Relaxed structures from a DFT study of these cases:
- a top Hf atom (originally bonded to already come out onto the surface, 6.3 Å from its site, and has 6 F) on fluorinated monoclinic HfO2(-111), with 18.3 F per nm²
- a top Hf atom (originally bonded to already come out onto the surface, 6.3 Å from its site, and has 6 F) carrying 3 C2H5 (the surface has 3 F fewer) on fluorinated monoclinic HfO2(-111), with 18.3 F per nm²
- a top Hf atom (originally bonded to already come out onto the surface, 6.3 Å from its site, and has 6 F) carrying 4 C2H5 (the surface has 4 F fewer) on fluorinated monoclinic HfO2(-111), with 18.3 F per nm²

They can include metastable forms and reference structures, such as a clean host or a free molecule. Learned potentials proposed many of the starting structures, and made any amorphous part.

A slab (C8F44H20Hf36O48), relaxed in r2SCAN+rVV10 with the first 48 atoms held:
156
Lattice="11.8704 0 0 -4.9449 11.0328 0 0 0 30" pbc="T T F"
F 9.338 1.95 6.002
F 3.736 5.632 6
F -1.868 9.308 6
F 6.496 1.331 6.55
F 0.893 5.012 6.549
F 7.156 8.689 6.55
F 2.478 2.904 6.79
F 8.741 6.584 6.793
F 3.136 10.257 6.793
F -0.059 2.375 6.91
F 6.208 6.051 6.912
F 0.603 9.726 6.913
F 7.902 3.656 7.112
F 2.297 7.333 7.113
F -3.308 11.009 7.113
F 10.588 0.273 7.436
F 4.982 3.952 7.436
F -0.624 7.63 7.437
O 4.238 0.622 7.831
Hf 9.644 2.478 7.787
O -1.368 4.301 7.831
Hf 4.039 6.155 7.787
O 4.898 7.978 7.832
Hf -1.566 9.832 7.787
Hf 6.326 0.195 8.047
Hf 0.721 3.875 8.045
Hf 6.986 7.552 8.046
Hf 3.796 2.488 8.232
Hf -1.809 6.166 8.234
Hf 4.457 9.844 8.233
F 8.348 0.873 8.5
F 2.743 4.551 8.499
F -2.862 8.229 8.502
Hf 0.484 0.349 8.714
Hf 6.749 4.027 8.713
Hf 1.143 7.705 8.713
F 1.806 2.053 8.871
O 5.873 2.157 8.941
F 8.072 5.729 8.873
O 0.267 5.835 8.941
F 2.467 9.407 8.875
O 6.533 9.512 8.942
O -0.677 2.062 9.205
O 5.588 5.74 9.205
O -0.017 9.419 9.206
O 8.494 3.226 9.455
O 2.889 6.904 9.455
O -2.716 10.583 9.456
O 3.803 2.896 10.186
O -1.781 6.606 10.171
O 4.473 10.298 10.169
O 6.605 0.184 10.502
O 1.018 3.883 10.521
O 7.265 7.553 10.493
O 0.216 0.275 10.795
O 6.48 3.936 10.819
O 0.885 7.619 10.821
Hf 5.497 1.979 11.116
Hf -0.122 5.661 11.123
Hf 6.142 9.336 11.098
Hf -0.273 2.313 11.24
O -1.393 4.083 11.228
O 4.861 7.772 11.22
O 4.203 0.42 11.285
Hf 5.983 5.992 11.296
Hf 0.393 9.672 11.314
Hf 8.542 3.496 11.52
O 4.018 5.359 11.544
Hf 2.941 7.163 11.477
Hf -2.673 10.859 11.492
O 9.674 1.692 11.628
O -1.558 9.057 11.597
Hf -2.834 7.462 11.731
Hf 8.388 0.098 11.764
Hf 2.793 3.761 11.779
O 1.748 1.843 12.045
O 8.029 5.547 11.989
O 2.461 9.198 12.045
O 7.238 1.892 12.3
O -3.961 9.298 12.261
O 1.641 5.602 12.356
O 4.485 2.84 12.704
O -1.197 6.454 12.661
O 5.099 10.15 12.653
F -0.177 2.77 13.296
O 5.978 6.292 13.334
O 0.52 10.068 13.343
O 8.698 3.679 13.59
O 3.273 7.312 13.588
O -2.345 11.007 13.719
O 2.415 3.708 13.928
O -3.253 7.36 13.866
F 0.712 7.551 13.928
O 8.058 0.024 13.96
Hf 7.684 5.4 14.096
O 0.189 0.149 14.233
Hf 1.404 1.77 14.219
Hf 2.167 9.109 14.156
Hf 2.058 5.739 14.449
Hf -3.53 9.381 14.419
Hf 7.702 2.124 14.466
O 6.44 3.814 14.581
F 6.274 8.749 14.576
F 5.652 1.372 14.675
F 9.771 1.712 14.75
F 0.117 5.24 14.712
Hf -1.251 6.916 14.713
Hf 5.208 10.783 14.683
Hf 4.493 3.391 14.758
O -1.534 8.915 14.822
Hf 4.94 7.104 15.05
Hf -0.637 10.725 14.976
O 4.004 5.317 15.052
F 3.281 1.679 15.219
F 3.995 9.084 15.219
F 9.312 5.51 15.425
F 6.783 6.375 15.69
F 2.249 7.361 15.731
F 1.154 9.856 15.746
F 0.747 2.368 15.888
F 7.696 1.921 16.347
H 2.079 4.504 16.343
F -3.762 9.543 16.287
F -0.459 7.049 16.44
F 5.447 10.677 16.551
F 4.701 3.068 16.66
F -1.06 10.78 16.81
F 4.756 7.28 16.916
H 0.637 4.736 17.306
C 1.725 4.82 17.364
H 6.01 5.071 17.407
H 1.987 5.868 17.515
H 2.005 2.881 18.246
H 7.012 3.939 18.282
H 5.389 1.002 18.421
C 2.38 3.908 18.386
C 6.253 4.732 18.421
H 7.719 6.336 18.766
Hf 4.494 3.583 19.083
H 2.989 0.632 19.164
C 6.824 5.9 19.225
C 5.004 1.464 19.337
H 6.093 6.705 19.32
H 1.981 4.215 19.369
C 3.809 0.675 19.885
H 5.836 1.442 20.057
H -0.883 10.67 20.128
H 7.102 5.596 20.237
H 3.412 1.125 20.802
C 4.343 4.19 21.192
H 4.407 5.292 21.161
H 6.451 3.757 21.629
H 3.364 3.972 21.637
C 5.462 3.633 22.083
H 5.328 2.562 22.256
H 5.504 4.117 23.064

A slab (C8F44H20Hf36O48), relaxed in r2SCAN+rVV10 with the first 48 atoms held:
156
Lattice="11.8704 0 0 -4.9449 11.0328 0 0 0 30" pbc="T T F"
F 9.338 1.95 6.002
F 3.736 5.632 6
F -1.868 9.308 6
F 6.496 1.331 6.55
F 0.893 5.012 6.549
F 7.156 8.689 6.55
F 2.478 2.904 6.79
F 8.741 6.584 6.793
F 3.136 10.257 6.793
F -0.059 2.375 6.91
F 6.208 6.051 6.912
F 0.603 9.726 6.913
F 7.902 3.656 7.112
F 2.297 7.333 7.113
F -3.308 11.009 7.113
F 10.588 0.273 7.436
F 4.982 3.952 7.436
F -0.624 7.63 7.437
O 4.238 0.622 7.831
Hf 9.644 2.478 7.787
O -1.368 4.301 7.831
Hf 4.039 6.155 7.787
O 4.898 7.978 7.832
Hf -1.566 9.832 7.787
Hf 6.326 0.195 8.047
Hf 0.721 3.875 8.045
Hf 6.986 7.552 8.046
Hf 3.796 2.488 8.232
Hf -1.809 6.166 8.234
Hf 4.457 9.844 8.233
F 8.348 0.873 8.5
F 2.743 4.551 8.499
F -2.862 8.229 8.502
Hf 0.484 0.349 8.714
Hf 6.749 4.027 8.713
Hf 1.143 7.705 8.713
F 1.806 2.053 8.871
O 5.873 2.157 8.941
F 8.072 5.729 8.873
O 0.267 5.835 8.941
F 2.467 9.407 8.875
O 6.533 9.512 8.942
O -0.677 2.062 9.205
O 5.588 5.74 9.205
O -0.017 9.419 9.206
O 8.494 3.226 9.455
O 2.889 6.904 9.455
O -2.716 10.583 9.456
O 3.785 2.879 10.185
O -1.796 6.6 10.163
O 4.479 10.292 10.171
O 6.594 0.197 10.469
O 0.976 3.798 10.484
O 7.284 7.559 10.491
O 0.231 0.276 10.798
O 6.487 3.925 10.81
O 0.855 7.641 10.807
Hf 5.505 1.97 11.059
Hf -0.091 5.641 11.092
Hf 6.135 9.319 11.089
O 4.891 7.754 11.204
O 4.197 0.436 11.315
Hf -0.287 2.287 11.265
O -1.389 4.074 11.305
Hf 5.971 5.979 11.301
Hf 0.387 9.666 11.307
Hf 8.538 3.491 11.525
O 4.046 5.335 11.519
Hf 2.924 7.128 11.514
Hf -2.671 10.871 11.49
O 9.642 1.685 11.603
O -1.576 9.075 11.624
Hf 8.367 0.093 11.745
Hf -2.85 7.459 11.707
Hf 2.728 3.822 11.772
O 8.02 5.538 12.015
O 2.435 9.217 11.981
O 1.663 5.59 12.111
O 1.748 1.812 12.161
O 7.208 1.878 12.314
O -3.963 9.31 12.294
O 4.526 2.903 12.646
O -1.197 6.512 12.615
O 5.115 10.17 12.647
O 0.531 10.074 13.34
F -0.261 2.575 13.354
O 5.91 6.126 13.376
O 3.452 7.486 13.51
O 8.676 3.636 13.62
O 2.433 3.683 13.889
O -3.244 7.322 13.851
O -2.305 11.004 13.871
O 3.125 11.031 13.929
F 0.746 7.594 13.952
Hf 7.665 5.373 14.133
Hf 2.223 9.041 14.088
F 0.112 5.107 14.21
O 0.194 0.098 14.28
Hf 1.391 1.762 14.319
Hf -3.529 9.319 14.403
Hf 7.72 2.061 14.477
Hf 4.509 3.309 14.543
F 6.225 8.657 14.53
Hf -1.134 6.819 14.582
F 5.6 1.347 14.695
O 6.449 3.729 14.714
Hf 5.199 10.655 14.66
F 9.765 1.595 14.891
O -1.512 8.799 14.932
Hf -0.586 10.594 15.006
Hf 4.761 6.939 15.054
O 3.953 5.091 15.268
F 3.914 9.118 15.342
F 3.326 1.853 15.408
F 9.407 5.494 15.383
Hf 1.779 5.127 15.475
F 0.82 3.17 15.654
F 6.716 6.239 15.714
F 2.498 7.061 15.705
F 1.182 9.675 15.74
F 0.115 6.36 16.175
H 1.067 0.679 16.344
F -3.84 9.283 16.305
F 7.629 1.802 16.359
F 5.713 10.463 16.538
F 4.872 7.41 16.893
F -0.89 10.838 16.862
H -2.214 7.735 17.229
H 10.998 1.859 17.301
F 2.08 4.649 17.256
C 1.069 0.849 17.454
H 2.081 1.134 17.746
C 0.019 1.849 17.931
H 0.379 2.876 18.019
H 7.235 7.219 17.971
H 3.673 9.547 18.035
C -2.491 7.413 18.245
H -2.297 6.335 18.301
H 8.866 0.224 18.38
Hf 7.225 9.906 18.401
C 7.943 7.801 18.582
C 3.925 10.258 18.826
H -0.332 1.57 18.935
H -1.775 7.902 18.911
C 5.28 9.924 19.45
H 7.72 7.517 19.62
H 3.107 10.231 19.552
H -2.376 10.463 19.73
H 5.247 8.909 19.885
C -3.408 10.552 20.106
H 1.394 0.595 20.281
H 5.464 10.585 20.312
H -3.264 8.741 21.319
C -3.549 9.789 21.428
H 7.292 9.803 21.798
H -2.92 10.21 22.219

A slab (C8F44H20Hf36O48), relaxed in r2SCAN+rVV10 with the first 48 atoms held:
156
Lattice="11.8704 0 0 -4.9449 11.0328 0 0 0 30" pbc="T T F"
F 9.338 1.95 6.002
F 3.736 5.632 6
F -1.868 9.308 6
F 6.496 1.331 6.55
F 0.893 5.012 6.549
F 7.156 8.689 6.55
F 2.478 2.904 6.79
F 8.741 6.584 6.793
F 3.136 10.257 6.793
F -0.059 2.375 6.91
F 6.208 6.051 6.912
F 0.603 9.726 6.913
F 7.902 3.656 7.112
F 2.297 7.333 7.113
F -3.308 11.009 7.113
F 10.588 0.273 7.436
F 4.982 3.952 7.436
F -0.624 7.63 7.437
O 4.238 0.622 7.831
Hf 9.644 2.478 7.787
O -1.368 4.301 7.831
Hf 4.039 6.155 7.787
O 4.898 7.978 7.832
Hf -1.566 9.832 7.787
Hf 6.326 0.195 8.047
Hf 0.721 3.875 8.045
Hf 6.986 7.552 8.046
Hf 3.796 2.488 8.232
Hf -1.809 6.166 8.234
Hf 4.457 9.844 8.233
F 8.348 0.873 8.5
F 2.743 4.551 8.499
F -2.862 8.229 8.502
Hf 0.484 0.349 8.714
Hf 6.749 4.027 8.713
Hf 1.143 7.705 8.713
F 1.806 2.053 8.871
O 5.873 2.157 8.941
F 8.072 5.729 8.873
O 0.267 5.835 8.941
F 2.467 9.407 8.875
O 6.533 9.512 8.942
O -0.677 2.062 9.205
O 5.588 5.74 9.205
O -0.017 9.419 9.206
O 8.494 3.226 9.455
O 2.889 6.904 9.455
O -2.716 10.583 9.456
O 3.785 2.879 10.185
O -1.797 6.601 10.162
O 4.48 10.294 10.171
O 6.594 0.197 10.47
O 0.977 3.796 10.483
O 7.283 7.559 10.491
O 0.23 0.276 10.798
O 6.487 3.926 10.811
O 0.856 7.641 10.807
Hf 5.504 1.971 11.06
Hf -0.09 5.64 11.088
Hf 6.137 9.318 11.09
O 4.891 7.755 11.203
O 4.198 0.435 11.316
Hf -0.287 2.287 11.266
O -1.389 4.074 11.304
Hf 5.971 5.98 11.302
Hf 0.387 9.666 11.308
Hf 8.538 3.493 11.526
O 4.047 5.335 11.522
Hf 2.924 7.128 11.514
Hf -2.672 10.868 11.492
O 9.642 1.685 11.605
O -1.576 9.073 11.626
Hf 8.366 0.093 11.743
Hf -2.852 7.46 11.706
Hf 2.728 3.822 11.772
O 8.02 5.539 12.017
O 2.436 9.218 11.98
O 1.663 5.589 12.108
O 1.749 1.81 12.164
O 7.208 1.88 12.313
O -3.963 9.31 12.296
O 4.524 2.9 12.646
O -1.196 6.511 12.607
O 5.115 10.167 12.649
O 0.529 10.07 13.342
F -0.261 2.574 13.354
O 5.914 6.138 13.376
O 3.451 7.483 13.51
O 8.678 3.64 13.623
O 8.069 0 13.927
O 2.434 3.686 13.888
O -3.239 7.324 13.851
F 0.751 7.59 13.948
O -2.301 10.996 13.876
Hf 7.665 5.376 14.136
Hf 2.224 9.041 14.085
F 0.111 5.103 14.209
O 0.195 0.101 14.285
Hf 1.392 1.76 14.318
Hf -3.526 9.32 14.418
Hf 7.718 2.064 14.474
Hf 4.504 3.305 14.545
Hf -1.13 6.815 14.569
F 6.239 8.662 14.55
F 5.593 1.346 14.697
O 6.445 3.73 14.702
Hf 5.199 10.658 14.655
F 9.762 1.596 14.89
O -1.508 8.786 14.963
Hf -0.584 10.583 15.016
Hf 4.76 6.937 15.057
O 3.954 5.089 15.272
F 3.917 9.117 15.332
F 3.313 1.857 15.413
F -2.467 5.511 15.397
Hf 1.779 5.127 15.475
F 0.823 3.168 15.653
F 6.706 6.225 15.718
F 2.5 7.059 15.709
F 1.186 9.667 15.742
F 0.109 6.362 16.172
F -3.796 9.351 16.322
H 1.035 0.703 16.388
F 7.621 1.818 16.357
F 5.694 10.463 16.541
F 4.882 7.431 16.89
F -0.866 10.872 16.867
H 10.943 1.886 17.309
F 2.076 4.653 17.257
C 0.998 0.857 17.501
H 7.918 7.336 17.583
H 2.007 1.118 17.827
C -0.036 1.89 17.942
H 3.567 9.533 17.95
H 0.336 2.916 17.991
H 8.727 0.23 18.223
Hf 7.09 9.917 18.419
C 7.82 7.8 18.572
C 3.78 10.285 18.714
H -3.017 7.921 18.943
H -0.39 1.654 18.954
H 6.044 6.654 19.086
C 5.112 10 19.407
H 2.934 10.283 19.409
C 7.039 6.854 19.491
H 7.538 5.886 19.622
H 5.071 9.011 19.895
H -2.584 10.56 19.874
C -3.64 10.579 20.188
H 5.26 10.71 20.235
H 1.086 0.603 20.389
H 6.898 7.271 20.491
H -3.447 8.737 21.346
C -3.81 9.759 21.472
H 7.012 9.692 21.779
H -3.259 10.191 22.314
